Relaxed crystal structures

BaSr2(O2)3 (C2/m), relaxed in r2SCAN:
{"group": "C2/m", "cell": {"a": 7.686, "b": 3.613, "c": 9.912, "beta": 104.51}, "sites": [["Ba", "2a", 0, 0, 0], ["Sr", "4i", 0.3369, 0, 0.3398], ["O", "4i", 0.7523, 0, 0.1425], ["O", "4i", 0.6078, 0, 0.2176], ["O", "4i", 0.0714, 0, 0.4611]]}

SrCa2(O2)3 (C2/c), relaxed in r2SCAN:
{"group": "C2/c", "cell": {"a": 6.931, "b": 3.698, "c": 19.16, "beta": 99.81}, "sites": [["Sr", "4e", 0, 0.9058, 0.25], ["Ca", "8f", 0.3344, 0.1074, 0.4198], ["O", "8f", 0.7112, 0.9087, 0.3115], ["O", "8f", 0.6331, 0.1064, 0.3685], ["O", "8f", 0.0354, 0.1069, 0.4715]]}

Ba2Sr(O2)3 (C2/m), relaxed in r2SCAN:
{"group": "C2/m", "cell": {"a": 7.782, "b": 3.701, "c": 10.093, "beta": 103.65}, "sites": [["Sr", "2a", 0, 0, 0], ["Ba", "4i", 0.3287, 0, 0.3272], ["O", "4i", 0.7245, 0, 0.116], ["O", "4i", 0.5823, 0, 0.1918], ["O", "4i", 0.0722, 0, 0.4637]]}

BaSr2(O2)3 (P-1), relaxed in r2SCAN:
{"group": "P-1", "cell": {"a": 3.705, "b": 4.148, "c": 9.858, "alpha": 78.41, "beta": 88.95, "gamma": 66.35}, "sites": [["Ba", "1a", 0, 0, 0], ["Sr", "2i", 0.2682, 0.3563, 0.3358], ["O", "2i", 0.1608, 0.8296, 0.4886], ["O", "2i", 0.2888, 0.4873, 0.8561], ["O", "2i", 0.4172, 0.1768, 0.7873]]}

BaCa2(O2)3 (P-1), relaxed in r2SCAN:
{"group": "P-1", "cell": {"a": 3.619, "b": 4.024, "c": 9.508, "alpha": 80.77, "beta": 91.4, "gamma": 65.38}, "sites": [["Ba", "1a", 0, 0, 0], ["Ca", "2i", 0.2345, 0.3439, 0.3451], ["O", "2i", 0.1772, 0.8242, 0.4921], ["O", "2i", 0.3348, 0.4936, 0.8292], ["O", "2i", 0.3806, 0.1437, 0.7843]]}

RaSr2(O2)3 (P-1), relaxed in r2SCAN:
{"group": "P-1", "cell": {"a": 3.747, "b": 4.178, "c": 9.959, "alpha": 78.76, "beta": 89.06, "gamma": 66.61}, "sites": [["Ra", "1a", 0, 0, 0], ["Sr", "2i", 0.267, 0.3554, 0.339], ["O", "2i", 0.1612, 0.8313, 0.4899], ["O", "2i", 0.2866, 0.4941, 0.8498], ["O", "2i", 0.4158, 0.186, 0.7808]]}

RaSr2(O2)3 (C2/c), relaxed in r2SCAN:
{"group": "C2/c", "cell": {"a": 7.652, "b": 3.741, "c": 20.139, "beta": 102.74}, "sites": [["Ra", "4e", 0, 1.0663, 0.25], ["Sr", "8f", 0.3316, 0.0775, 0.4177], ["O", "8f", 0.7486, 1.0632, 0.3219], ["O", "8f", 0.6069, 0.0708, 0.3616], ["O", "8f", 0.0416, 0.0853, 0.4735]]}

RaSr2(O2)3 (C2/m), relaxed in r2SCAN:
{"group": "C2/m", "cell": {"a": 7.785, "b": 3.646, "c": 10.011, "beta": 104.27}, "sites": [["Ra", "2a", 0, 0, 0], ["Sr", "4i", 0.3377, 0, 0.3432], ["O", "4i", 0.0685, 0, 0.4592], ["O", "4i", 0.243, 0, 0.8518], ["O", "4i", 0.3846, 0, 0.7756]]}
